Relaxed structures from a DFT study of N on O's site in amorphous In-Ga oxide (In:Ga = 1:1)

They can include metastable forms and reference structures, such as a clean host or a free molecule. Learned potentials proposed many of the starting structures, and made any amorphous part.

A periodic cell (Ga36In36NO107, charge +1), relaxed in r2SCAN:
180
Lattice="13.2129 0 0 0 13.2129 0 0 0 13.2129" pbc="T T T"
In 8.087 8.507 0.117
O 11.846 11.751 0.093
O 5.782 0.182 0.151
O 11.794 6.238 0.157
O 8.959 12.163 0.254
Ga 0.074 5.28 0.353
O 2.746 0.98 0.54
In 4.7 2.112 0.498
Ga 12.669 0.109 0.635
O 11.313 1.499 0.582
O 0.212 3.439 0.553
O 6.313 3.629 0.587
O 9.9 7.629 0.749
Ga 2.866 6.394 0.902
In 13.159 10.256 0.993
O 6.709 7.302 1.137
In 3.14 9.637 1.082
Ga 2.384 12.464 1.167
In 10.013 5.584 1.26
O 1.32 5.809 1.646
Ga 6.825 0.243 1.652
O 8.342 1.397 1.751
O 3.582 3.373 1.844
O 0.653 12.185 1.84
O 4.47 6.161 1.878
O 8.737 9.68 1.869
Ga 9.018 11.473 1.942
In 1.77 2.402 1.958
O 0.004 1.274 2.137
O 3.712 11.601 2.103
In 11.889 2.874 2.216
O 8.309 5.107 2.324
O 1.34 9.282 2.317
In 7.395 3.26 2.398
Ga 10.151 8.594 2.36
O 5.679 1.475 2.476
O 11.453 4.852 2.546
O 4.463 8.951 2.486
O 11.656 9.616 2.465
Ga 5.599 7.571 2.573
O 7.454 12.182 2.805
Ga 4.303 4.62 2.989
O 10.297 12.297 3.01
O 2.458 0.893 3.407
Ga 1.141 5.231 3.399
O 0.582 3.484 3.48
O 9.894 7.199 3.483
O 5.965 4.314 3.614
In 9.215 0.772 3.732
In 4.677 10.641 3.667
In 0.54 0.134 3.774
O 10.735 2.161 3.765
In 4.397 0.844 3.988
O 2.915 5.283 3.961
In 8.069 6.168 4.097
In 0.666 8.556 4.126
O 0.124 6.494 4.225
O 6.259 7.177 4.223
In 11.275 10.765 4.218
O 8.205 2.693 4.336
O 6.462 9.806 4.336
In 11.336 5.983 4.47
O 12.98 11.769 4.776
O 9.358 10.446 4.872
O 5.199 12.383 4.937
In 7.431 11.517 4.973
O 2.493 7.588 5.087
O 11.993 8.877 5.115
Ga 10.058 3.209 5.163
O 9.504 5.034 5.15
O 4.686 2.4 5.317
In 6.566 3.432 5.432
O 8.325 0.049 5.485
O 0.05 1.277 5.466
Ga 0.242 3.099 5.489
O 11.862 4.109 5.5
O 3.938 10.216 5.551
Ga 6.495 8.506 5.669
O 1.824 3.998 5.831
Ga 2.662 5.884 5.806
O 8.307 7.824 5.92
O 1.183 9.777 5.902
Ga 2.803 8.985 6.187
Ga 3.459 3.306 6.28
O 7.146 5.308 6.287
Ga 0.791 11.492 6.325
Ga 9.042 9.475 6.372
O 10.176 1.862 6.502
O 4.277 5.024 6.483
Ga 4.229 11.789 6.575
O 2.39 12.468 6.589
O 11.177 6.647 6.722
O 7.39 10.233 6.803
Ga 11.879 8.385 6.888
O 7.084 2.344 7.103
In 9.031 6.226 7.139
O 5.461 7.778 7.08
Ga 8.832 0.605 7.219
In 12.026 0.936 7.199
Ga 5.716 5.931 7.286
O 13.091 2.968 7.527
O 1.831 5.965 7.47
O 10.492 9.527 7.499
O 4.504 0.184 7.576
In 11.767 4.655 7.609
O 12.957 12.22 7.598
O 10.243 12.672 7.784
N 2.953 2.511 7.915
O 9.744 4.445 7.944
O 2.937 8.493 7.929
Ga 2.704 0.565 7.953
O 4.803 10.78 8.04
Ga 5.847 1.306 8.089
O 13.102 8.5 8.223
O 7.236 13.121 8.193
Ga 1.415 7.463 8.398
O 4.276 2.554 8.566
In 8.082 3.398 8.635
In 1.519 4.011 8.645
Ga 4.628 9.005 8.575
Ga 10.351 11.058 8.635
In 6.793 11.095 8.761
O 6.274 5.134 8.912
O 9.064 1.572 9.009
O 13.117 5.303 9.041
O 8.372 7.017 8.98
O 12.192 0.933 9.39
O 8.761 10.569 9.422
O 1.878 0.23 9.529
O 6.243 9.108 9.569
O 6.431 2.223 9.692
In 0.063 12.363 9.68
Ga 10.508 1.01 9.975
In 4.979 3.797 10.133
O 3.162 4.99 10.066
O 11.569 10.954 10.055
O 1.27 7.456 10.242
O 1.071 10.649 10.217
Ga 7.529 5.911 10.285
In 8.394 8.706 10.317
In 7.624 0.564 10.406
O 3.775 9.084 10.366
In 12.893 9.119 10.391
O 8.615 4.309 10.472
Ga 12.941 5.987 10.727
O 6.403 12.16 10.659
O 1.342 2.95 10.845
O 11.706 7.362 10.754
O 9.624 13.004 11.053
In 3.101 7.115 11.204
In 2.814 10.78 11.233
O 10.639 2.253 11.348
O 11.916 4.479 11.332
In 2.371 1.079 11.443
Ga 10.177 4.067 11.396
Ga 5.512 9.079 11.395
O 6.359 4.738 11.49
O 3.67 12.666 11.46
Ga 2.488 4.213 11.665
O 8.054 7.008 11.662
O 5.154 7.272 11.661
O 3.858 2.718 11.803
In 12.708 2.532 11.883
O 9.889 9.197 11.879
O 7.18 9.657 11.947
O 1.078 5.532 12.006
In 10.318 11.214 11.971
O 7.848 1.804 12.097
Ga 5.317 12.107 12.124
O 0.35 0.622 12.213
Ga 7.581 3.586 12.343
Ga 11.222 7.879 12.522
O 4.637 10.39 12.538
O 12.647 9.07 12.575
O 3.565 5.316 12.768
O 9.265 4.169 13.028
In 9.485 0.979 13.073
In 5.701 5.88 13.141
O 2.738 7.934 13.172
O 1.947 10.995 13.187

A periodic cell (Ga36In36NO107, charge +1), relaxed in HSE06:
180
Lattice="13.2129 0 0 0 13.2129 0 0 0 13.2129" pbc="T T T"
O 5.782 0.2 0.14
In 8.078 8.505 0.097
O 11.857 11.78 0.082
O 11.842 6.332 0.274
O 8.977 12.126 0.259
Ga 0.078 5.298 0.356
In 4.681 2.111 0.508
Ga 12.673 0.135 0.629
O 2.75 0.976 0.565
O 11.288 1.506 0.598
O 0.206 3.46 0.59
O 6.319 3.576 0.597
O 9.87 7.622 0.732
Ga 2.88 6.376 0.89
In 13.136 10.281 1.004
O 6.693 7.296 1.096
In 3.086 9.614 1.137
Ga 2.388 12.456 1.159
In 10.018 5.589 1.258
O 1.346 5.797 1.647
Ga 6.775 0.229 1.677
O 8.303 1.367 1.778
O 3.565 3.379 1.843
O 0.654 12.204 1.825
O 4.473 6.153 1.877
O 8.706 9.652 1.866
In 1.767 2.398 1.974
Ga 8.967 11.448 1.95
O 13.21 1.282 2.143
O 3.678 11.567 2.117
In 11.885 2.87 2.232
O 8.311 5.092 2.315
Ga 10.133 8.586 2.343
O 1.292 9.282 2.334
In 7.383 3.256 2.41
O 11.61 9.643 2.447
O 5.631 1.452 2.488
Ga 5.601 7.564 2.541
O 4.482 8.959 2.479
O 11.407 4.821 2.558
O 7.381 12.123 2.781
Ga 4.296 4.62 2.989
O 10.231 12.284 3.024
O 2.45 0.911 3.439
Ga 1.155 5.23 3.397
O 0.585 3.49 3.489
O 9.91 7.187 3.468
O 5.949 4.285 3.617
In 9.207 0.778 3.733
In 4.693 10.65 3.662
In 0.541 0.14 3.766
O 10.715 2.158 3.763
In 4.382 0.864 4.025
O 2.918 5.277 3.98
In 8.098 6.161 4.07
In 0.654 8.541 4.143
O 0.11 6.486 4.198
O 6.308 7.177 4.172
In 11.267 10.766 4.208
O 8.195 2.7 4.339
O 6.443 9.809 4.383
In 11.336 5.958 4.458
O 12.989 11.76 4.733
O 9.364 10.427 4.863
O 5.182 12.392 4.929
In 7.448 11.501 4.976
O 9.501 5.032 5.144
O 2.462 7.572 5.107
O 11.999 8.888 5.119
Ga 10.053 3.203 5.168
O 4.691 2.416 5.343
O 0.02 1.274 5.449
In 6.574 3.443 5.44
O 8.301 0.051 5.462
Ga 0.241 3.092 5.497
O 11.855 4.099 5.499
O 3.895 10.245 5.519
Ga 6.507 8.461 5.644
O 1.832 3.982 5.839
Ga 2.637 5.872 5.832
O 8.311 7.825 5.924
O 1.182 9.772 5.9
Ga 2.807 8.989 6.167
Ga 3.468 3.318 6.31
O 7.133 5.317 6.289
Ga 0.807 11.494 6.283
Ga 9.043 9.475 6.372
O 10.165 1.839 6.494
O 4.254 5.045 6.525
Ga 4.227 11.801 6.559
O 2.393 12.481 6.594
O 11.182 6.636 6.715
O 7.435 10.282 6.815
Ga 11.875 8.376 6.887
O 7.069 2.379 7.123
In 9.03 6.218 7.13
O 5.476 7.781 7.064
Ga 8.843 0.558 7.204
In 12.009 0.914 7.173
Ga 5.716 5.937 7.302
O 13.09 2.967 7.512
O 1.763 5.954 7.478
O 10.488 9.504 7.499
O 12.96 12.205 7.545
O 4.513 0.194 7.577
In 11.773 4.654 7.597
O 10.238 12.61 7.706
N 2.976 2.518 7.945
O 9.751 4.431 7.9
O 2.957 8.473 7.903
Ga 2.72 0.57 7.963
O 4.823 10.787 8.003
Ga 5.859 1.313 8.101
O 13.098 8.485 8.227
O 7.248 13.133 8.185
Ga 1.428 7.479 8.392
O 4.269 2.547 8.6
In 8.138 3.355 8.64
Ga 4.627 9.029 8.566
Ga 10.345 11.038 8.626
In 1.507 3.989 8.655
In 6.804 11.109 8.75
O 6.263 5.167 8.934
O 9.098 1.531 9.015
O 8.399 7.024 8.964
O 13.076 5.207 9.1
O 12.179 0.864 9.332
O 8.76 10.569 9.428
O 1.866 0.236 9.523
O 6.234 9.134 9.557
In 0.078 12.325 9.601
O 6.456 2.225 9.699
Ga 10.543 1.017 10.009
O 11.577 10.943 10.03
In 5.002 3.805 10.133
O 3.183 4.987 10.064
O 1.279 7.44 10.233
O 1.074 10.646 10.233
Ga 7.561 5.903 10.256
In 8.388 8.712 10.311
O 3.759 9.1 10.349
In 7.656 0.569 10.408
O 8.659 4.326 10.432
In 12.894 9.123 10.395
O 6.405 12.199 10.641
Ga 12.963 5.987 10.742
O 11.743 7.368 10.787
O 1.343 2.966 10.853
O 9.661 13.015 11.087
In 3.1 7.138 11.205
O 10.725 2.3 11.308
In 2.813 10.78 11.256
In 2.355 1.089 11.438
Ga 10.187 4.077 11.405
Ga 5.509 9.101 11.377
O 11.916 4.555 11.489
O 6.391 4.717 11.503
O 3.641 12.678 11.463
O 8.027 7.021 11.628
O 5.137 7.296 11.639
Ga 2.514 4.22 11.653
O 3.851 2.718 11.81
In 12.735 2.591 11.927
O 9.897 9.202 11.873
O 7.183 9.648 11.933
O 1.104 5.534 12.021
In 10.347 11.207 11.971
O 7.93 1.812 12.081
Ga 5.307 12.139 12.096
O 0.364 0.691 12.251
Ga 7.587 3.57 12.381
Ga 11.238 7.897 12.541
O 4.647 10.421 12.493
O 12.633 9.12 12.575
O 3.594 5.326 12.754
O 9.26 4.202 13.017
In 9.478 0.926 13.121
In 5.702 5.906 13.089
O 2.755 7.93 13.187
O 1.956 10.975 13.202

A periodic cell (Ga36In36NO107, net moment 1 μB), relaxed in r2SCAN:
180
Lattice="13.2129 0 0 0 13.2129 0 0 0 13.2129" pbc="T T T"
O 11.855 11.627 0.018
O 2.76 7.875 0.109
O 1.958 11.007 0.123
O 5.791 0.172 0.199
O 12.84 3.405 0.232
Ga 13.169 5.184 0.194
In 8.107 8.426 0.169
O 8.903 12.096 0.26
In 4.689 2.088 0.5
Ga 12.628 0.03 0.593
O 2.776 0.931 0.626
O 6.318 3.622 0.582
O 9.986 7.589 0.8
O 11.148 1.162 0.856
Ga 2.859 6.257 0.955
In 13.169 10.214 0.976
In 10.007 5.518 1.205
O 6.679 7.272 1.179
In 3.154 9.608 1.188
O 1.216 5.662 1.5
Ga 2.376 12.502 1.509
O 3.515 3.496 1.639
Ga 6.763 0.221 1.741
O 8.288 1.373 1.732
O 4.478 6.011 1.887
O 8.752 9.629 1.884
O 0.505 12.187 1.894
Ga 8.973 11.433 1.952
O 0.181 1.404 2.062
In 11.877 2.832 2.068
O 3.799 11.484 2.12
O 8.307 5.102 2.312
In 2.031 2.301 2.384
In 7.38 3.249 2.389
Ga 10.189 8.581 2.391
O 1.329 9.3 2.356
O 5.617 1.458 2.546
O 11.455 4.841 2.516
O 11.699 9.588 2.526
Ga 5.53 7.453 2.613
O 4.421 8.857 2.64
O 7.426 12.141 2.848
O 10.285 12.233 2.993
Ga 4.189 4.381 3.16
O 2.482 0.387 3.326
Ga 1.083 5.308 3.322
O 0.625 3.546 3.538
O 9.894 7.23 3.559
In 9.324 0.775 3.654
O 5.95 4.204 3.668
In 4.706 10.628 3.744
In 0.337 0.208 3.764
O 10.913 2.11 3.789
O 2.852 5.484 3.88
In 8.111 6.175 4.086
O 0.054 6.566 4.111
In 0.62 8.615 4.145
In 4.41 0.93 4.194
O 3.447 2.821 4.234
O 8.349 2.675 4.261
O 6.287 7.138 4.254
In 11.266 10.766 4.253
O 6.481 9.822 4.429
In 11.327 5.979 4.486
O 9.351 10.403 4.872
In 7.473 11.553 5.043
O 12.758 11.993 4.964
O 5.243 12.429 5.065
Ga 10.19 3.186 5.161
O 9.519 4.997 5.152
O 2.342 7.679 5.211
O 11.99 8.909 5.177
In 6.772 3.421 5.441
O 8.549 0.02 5.476
O 0.243 1.394 5.516
Ga 0.315 3.225 5.474
O 11.904 4.162 5.571
O 3.938 10.265 5.616
Ga 6.488 8.475 5.695
Ga 2.743 5.952 5.776
O 1.152 9.992 5.813
O 5.19 2.1 6.012
O 1.795 4.222 6.031
O 8.301 7.835 5.98
Ga 3.556 3.222 6.071
Ga 2.703 9.126 6.237
O 4.378 4.958 6.274
O 7.203 5.278 6.367
Ga 9.061 9.484 6.404
Ga 0.755 11.658 6.388
O 10.361 1.896 6.564
Ga 4.227 11.826 6.671
O 2.41 12.528 6.673
O 11.171 6.688 6.767
Ga 11.895 8.414 6.946
O 7.453 10.28 6.864
O 7.567 2.268 7.004
O 5.431 7.748 7.089
Ga 8.922 0.73 7.205
In 9.054 6.255 7.172
In 12.208 1.094 7.312
Ga 5.689 5.897 7.253
O 10.525 9.608 7.522
Ga 5.979 1.25 7.616
O 13.141 3.049 7.633
O 2.394 6.165 7.613
N 2.852 2.485 7.7
In 11.784 4.676 7.739
O 13.013 12.385 7.75
O 4.508 0.165 7.824
O 9.769 4.5 7.994
O 2.866 8.773 8.003
Ga 2.709 0.603 8.057
O 4.874 10.793 8.071
O 10.257 12.834 8.12
O 7.276 13.108 8.072
O 13.18 8.558 8.215
In 1.719 4.223 8.375
Ga 1.486 7.504 8.442
In 8.065 3.485 8.605
Ga 4.605 9.048 8.623
Ga 10.363 11.09 8.715
O 0.135 5.604 8.794
In 6.836 11.097 8.793
O 6.227 5.097 8.898
O 8.327 6.991 9.025
O 8.985 1.664 9.111
O 6.143 2.228 9.298
O 8.784 10.538 9.483
O 1.878 0.284 9.625
O 12.19 1.078 9.586
O 6.242 9.097 9.604
Ga 10.417 0.888 9.938
In 0.062 12.455 9.897
O 3.179 4.792 9.962
In 4.976 3.74 10.138
O 11.588 10.973 10.116
In 7.469 0.652 10.277
Ga 7.483 5.898 10.329
O 1.347 7.53 10.29
In 8.388 8.67 10.354
O 3.793 9.124 10.447
In 12.953 9.134 10.43
O 1.073 10.708 10.354
O 8.541 4.272 10.496
O 11.785 4.354 10.593
Ga 12.873 5.94 10.563
O 11.727 7.388 10.632
O 6.434 12.162 10.675
O 1.402 2.821 10.959
O 9.517 12.959 11.064
Ga 10.176 4.006 11.347
In 3.102 7.208 11.325
Ga 5.536 9.088 11.441
In 2.816 10.794 11.38
O 10.552 2.161 11.46
In 12.668 2.42 11.517
O 6.304 4.732 11.489
O 3.722 12.655 11.47
In 2.38 1.015 11.604
Ga 2.46 4.174 11.6
O 8.081 6.945 11.72
O 5.173 7.274 11.71
O 3.936 2.676 11.776
O 0.953 5.427 11.849
O 9.901 9.129 11.888
O 7.715 1.798 12.011
O 7.225 9.604 11.991
In 10.24 11.178 11.98
O 0.269 0.492 12.137
Ga 5.352 12.104 12.16
Ga 7.566 3.584 12.322
Ga 11.212 7.811 12.445
O 3.482 5.359 12.646
O 12.702 8.904 12.617
O 4.69 10.388 12.599
In 9.396 0.928 13.017
O 9.263 4.115 12.99
O 11.604 6.001 12.986
In 5.666 5.838 13.187

A periodic cell (Ga36In36NO107, net moment 1 μB), relaxed in HSE06:
180
Lattice="13.2129 0 0 0 13.2129 0 0 0 13.2129" pbc="T T T"
O 11.849 11.633 0.024
O 5.785 0.19 0.198
Ga 13.187 5.179 0.191
O 2.756 7.875 0.164
In 8.11 8.415 0.152
O 1.966 10.982 0.157
O 12.821 3.413 0.254
O 8.911 12.077 0.268
In 4.678 2.089 0.497
Ga 12.623 0.034 0.598
O 2.778 0.926 0.64
O 6.314 3.589 0.587
O 9.965 7.571 0.801
O 11.141 1.165 0.866
Ga 2.87 6.224 0.943
In 13.144 10.227 0.994
O 6.689 7.244 1.139
In 10.024 5.502 1.181
In 3.098 9.59 1.274
O 1.235 5.641 1.499
Ga 2.377 12.5 1.516
O 3.508 3.488 1.645
Ga 6.74 0.206 1.752
O 8.272 1.341 1.755
O 4.491 5.997 1.857
O 8.718 9.606 1.875
O 0.507 12.199 1.888
Ga 8.927 11.412 1.958
O 0.178 1.407 2.086
In 11.879 2.827 2.079
O 3.764 11.459 2.161
O 8.328 5.051 2.279
In 2.029 2.294 2.38
In 7.366 3.223 2.389
Ga 10.158 8.573 2.388
O 1.28 9.309 2.397
O 5.603 1.447 2.55
O 11.427 4.822 2.524
O 11.648 9.605 2.503
Ga 5.543 7.436 2.56
O 4.48 8.87 2.63
O 7.351 12.078 2.831
O 10.226 12.225 3.002
Ga 4.195 4.364 3.161
O 2.485 0.403 3.333
Ga 1.108 5.307 3.323
O 0.644 3.551 3.533
O 9.895 7.22 3.56
In 9.329 0.786 3.651
O 5.954 4.184 3.67
In 4.751 10.636 3.746
In 0.361 0.207 3.769
O 10.9 2.115 3.786
O 2.875 5.487 3.876
In 8.148 6.116 4.028
O 0.062 6.559 4.103
In 4.412 0.939 4.196
O 3.46 2.819 4.24
O 6.349 7.102 4.174
In 0.624 8.603 4.189
In 11.261 10.766 4.231
O 8.345 2.683 4.259
In 11.336 5.969 4.46
O 6.46 9.819 4.55
O 9.356 10.368 4.829
O 12.799 11.95 4.912
O 9.527 4.997 5.148
In 7.505 11.553 5.055
O 5.245 12.447 5.053
Ga 10.191 3.182 5.161
O 2.368 7.687 5.201
O 11.993 8.915 5.17
In 6.783 3.416 5.444
O 8.555 0.036 5.46
O 0.218 1.398 5.502
Ga 0.315 3.226 5.46
O 11.904 4.167 5.548
Ga 6.485 8.346 5.631
O 3.849 10.335 5.559
Ga 2.742 5.955 5.775
O 1.119 9.946 5.896
O 5.198 2.122 6.026
O 1.795 4.225 6.008
O 8.292 7.866 6.018
Ga 3.559 3.231 6.07
Ga 2.718 9.133 6.232
O 4.36 4.965 6.304
O 7.205 5.266 6.371
Ga 9.066 9.511 6.399
Ga 0.756 11.648 6.375
O 10.362 1.893 6.568
Ga 4.227 11.846 6.644
O 2.398 12.526 6.683
O 11.172 6.698 6.75
Ga 11.9 8.424 6.943
O 7.612 10.484 6.918
O 7.574 2.277 7.009
O 5.444 7.714 7.046
Ga 8.921 0.718 7.206
In 9.054 6.268 7.161
In 12.212 1.121 7.314
Ga 5.697 5.88 7.269
O 10.536 9.617 7.51
Ga 5.977 1.264 7.628
O 13.124 3.068 7.604
O 2.319 6.17 7.591
N 2.811 2.477 7.673
In 11.789 4.707 7.69
O 13.001 12.405 7.71
O 4.502 0.178 7.804
O 9.786 4.525 7.983
O 2.905 8.753 7.989
O 4.924 10.797 8.004
Ga 2.707 0.596 8.059
O 10.233 12.819 8.14
O 7.277 13.148 8.094
O 13.169 8.538 8.235
In 1.701 4.228 8.342
Ga 1.497 7.53 8.454
In 8.108 3.477 8.587
Ga 4.598 9.108 8.649
Ga 10.346 11.073 8.724
O 0.107 5.566 8.824
In 6.862 11.127 8.799
O 6.236 5.102 8.912
O 8.345 6.996 9.016
O 9.005 1.667 9.124
O 6.147 2.237 9.303
O 8.791 10.524 9.528
O 1.869 0.289 9.624
O 12.193 1.051 9.576
O 6.229 9.129 9.602
In 0.068 12.436 9.838
Ga 10.425 0.85 9.934
O 3.181 4.707 9.906
O 11.598 10.964 10.103
In 4.993 3.733 10.15
In 7.48 0.68 10.275
Ga 7.506 5.884 10.302
O 1.376 7.554 10.293
In 8.383 8.663 10.357
In 12.962 9.137 10.444
O 1.071 10.718 10.386
O 8.54 4.26 10.471
O 3.781 9.184 10.456
Ga 12.841 5.908 10.579
O 11.777 4.335 10.669
O 11.753 7.391 10.662
O 6.429 12.205 10.66
O 1.388 2.812 11.017
O 9.528 12.941 11.078
Ga 10.151 3.95 11.333
In 3.085 7.296 11.373
Ga 5.538 9.13 11.444
In 2.807 10.822 11.424
O 10.563 2.125 11.463
O 6.316 4.726 11.499
O 3.7 12.679 11.48
In 2.36 1.024 11.614
In 12.66 2.413 11.558
Ga 2.462 4.185 11.562
O 8.048 6.952 11.69
O 5.139 7.325 11.719
O 3.938 2.683 11.783
O 0.952 5.426 11.84
O 9.908 9.122 11.898
O 7.75 1.797 12.015
O 7.236 9.595 11.988
In 10.248 11.165 11.984
Ga 5.346 12.142 12.141
O 0.27 0.512 12.172
Ga 7.557 3.573 12.348
Ga 11.229 7.823 12.464
O 3.479 5.386 12.601
O 12.705 8.931 12.627
O 4.708 10.434 12.578
In 9.401 0.892 13.026
O 9.257 4.126 12.967
O 11.642 6.04 13.037
In 5.658 5.861 13.138

A periodic cell (Ga36In36NO107, charge -1), relaxed in r2SCAN:
180
Lattice="13.2129 0 0 0 13.2129 0 0 0 13.2129" pbc="T T T"
O 11.866 11.635 0.005
O 2.79 7.865 0.074
O 1.95 10.993 0.119
O 5.773 0.168 0.192
O 12.838 3.42 0.231
Ga 13.162 5.203 0.202
In 8.083 8.385 0.163
O 8.915 12.086 0.253
In 4.671 2.099 0.474
O 6.303 3.613 0.548
Ga 12.636 0.04 0.58
O 2.774 0.935 0.619
O 9.967 7.578 0.807
O 11.149 1.16 0.862
Ga 2.855 6.282 0.986
In 13.164 10.215 0.977
O 6.641 7.233 1.141
In 9.983 5.501 1.195
In 3.154 9.596 1.175
O 1.198 5.692 1.514
Ga 2.378 12.509 1.503
Ga 6.743 0.223 1.738
O 8.277 1.366 1.72
O 3.539 3.47 1.701
O 4.461 6.003 1.927
O 8.727 9.617 1.877
Ga 8.959 11.421 1.946
O 0.507 12.195 1.887
O 0.192 1.417 2.051
In 11.882 2.837 2.063
O 3.787 11.477 2.111
O 8.296 5.096 2.321
In 2.038 2.304 2.42
In 7.361 3.245 2.363
Ga 10.166 8.576 2.398
O 1.323 9.288 2.351
O 5.611 1.463 2.546
O 11.443 4.842 2.511
O 11.676 9.593 2.52
Ga 5.523 7.442 2.593
O 4.429 8.866 2.635
O 7.417 12.14 2.838
O 10.276 12.226 2.981
Ga 4.176 4.375 3.232
O 2.487 0.394 3.329
Ga 1.062 5.316 3.327
In 9.324 0.775 3.634
O 0.626 3.55 3.55
O 9.876 7.231 3.576
O 5.959 4.199 3.673
In 4.692 10.644 3.749
In 0.328 0.224 3.752
O 10.931 2.093 3.781
O 2.82 5.494 3.896
In 8.098 6.147 4.109
O 0.039 6.578 4.12
In 4.412 0.966 4.224
O 8.362 2.667 4.23
O 6.3 7.165 4.233
In 0.628 8.628 4.158
O 3.45 2.839 4.348
In 11.273 10.778 4.254
O 6.47 9.845 4.433
In 11.318 5.976 4.486
O 9.353 10.408 4.865
In 7.464 11.57 5.047
O 12.771 12.009 4.958
O 9.536 4.971 5.148
O 5.244 12.445 5.061
Ga 10.218 3.173 5.154
O 2.32 7.694 5.233
O 12.002 8.925 5.179
In 6.806 3.409 5.432
O 8.569 0.021 5.466
O 0.253 1.397 5.511
Ga 0.347 3.226 5.498
O 11.926 4.163 5.57
O 3.906 10.313 5.619
Ga 6.495 8.486 5.681
Ga 2.725 5.944 5.787
O 1.165 10.053 5.818
O 5.24 2.088 6.024
O 8.304 7.843 5.991
O 1.823 4.191 6.085
Ga 3.62 3.245 6.243
O 4.399 5.012 6.212
Ga 2.694 9.149 6.247
O 7.216 5.312 6.294
Ga 9.062 9.492 6.398
Ga 0.823 11.743 6.377
O 10.386 1.885 6.553
Ga 4.207 11.869 6.691
O 2.442 12.679 6.698
O 11.156 6.691 6.767
Ga 11.891 8.414 6.943
O 7.458 10.292 6.859
O 7.62 2.272 6.992
O 5.434 7.769 7.069
Ga 8.955 0.721 7.203
Ga 5.7 5.918 7.205
In 9.042 6.253 7.188
In 12.225 1.091 7.31
O 10.521 9.601 7.522
Ga 6.034 1.248 7.617
O 13.132 3.034 7.642
O 2.395 6.16 7.62
In 11.782 4.664 7.738
O 13.012 12.38 7.733
O 4.582 0.15 7.849
O 9.765 4.5 8.004
O 2.857 8.774 8.005
Ga 2.868 0.823 8.143
N 3.263 2.722 8.08
O 4.867 10.785 8.063
O 10.276 12.816 8.115
O 7.325 13.09 8.063
O 13.178 8.55 8.206
In 1.722 4.186 8.408
Ga 1.481 7.493 8.442
In 8.065 3.465 8.629
Ga 4.596 9.047 8.623
Ga 10.36 11.077 8.723
O 6.183 5.043 8.813
O 0.133 5.585 8.796
In 6.83 11.089 8.788
O 8.239 6.953 9.022
O 9.026 1.655 9.105
O 6.235 2.196 9.304
O 8.78 10.511 9.485
O 1.898 0.342 9.601
O 12.21 1.07 9.592
O 6.231 9.094 9.601
In 4.762 3.618 9.81
Ga 10.441 0.882 9.949
In 0.103 12.461 9.852
O 3.156 5.002 10.078
O 11.597 10.964 10.113
In 7.499 0.631 10.273
Ga 7.367 5.863 10.333
O 1.323 7.538 10.289
O 1.079 10.712 10.342
In 8.361 8.635 10.351
O 3.783 9.084 10.447
In 12.953 9.134 10.426
O 8.523 4.269 10.506
O 11.772 4.368 10.61
Ga 12.887 5.949 10.563
O 11.721 7.387 10.63
O 6.436 12.153 10.671
O 1.395 2.868 10.923
O 9.534 12.946 11.062
In 3.108 7.098 11.27
Ga 10.161 4.011 11.359
O 6.209 4.663 11.398
Ga 5.514 9.051 11.44
In 2.816 10.759 11.382
O 10.561 2.162 11.464
In 12.675 2.446 11.507
O 3.703 12.636 11.463
In 2.377 1.028 11.589
Ga 2.479 4.176 11.629
O 3.9 2.665 11.732
O 8.056 6.909 11.705
O 5.179 7.227 11.675
O 0.953 5.449 11.871
O 9.883 9.113 11.884
O 7.724 1.775 12.008
O 7.204 9.57 11.99
In 10.249 11.161 11.978
O 0.28 0.523 12.14
Ga 5.339 12.1 12.145
Ga 7.513 3.571 12.237
Ga 11.198 7.806 12.442
O 12.682 8.91 12.617
O 4.686 10.377 12.59
O 3.473 5.312 12.74
In 9.398 0.928 13.019
O 9.221 4.101 12.985
O 11.586 6.002 12.993
In 5.629 5.769 13.15
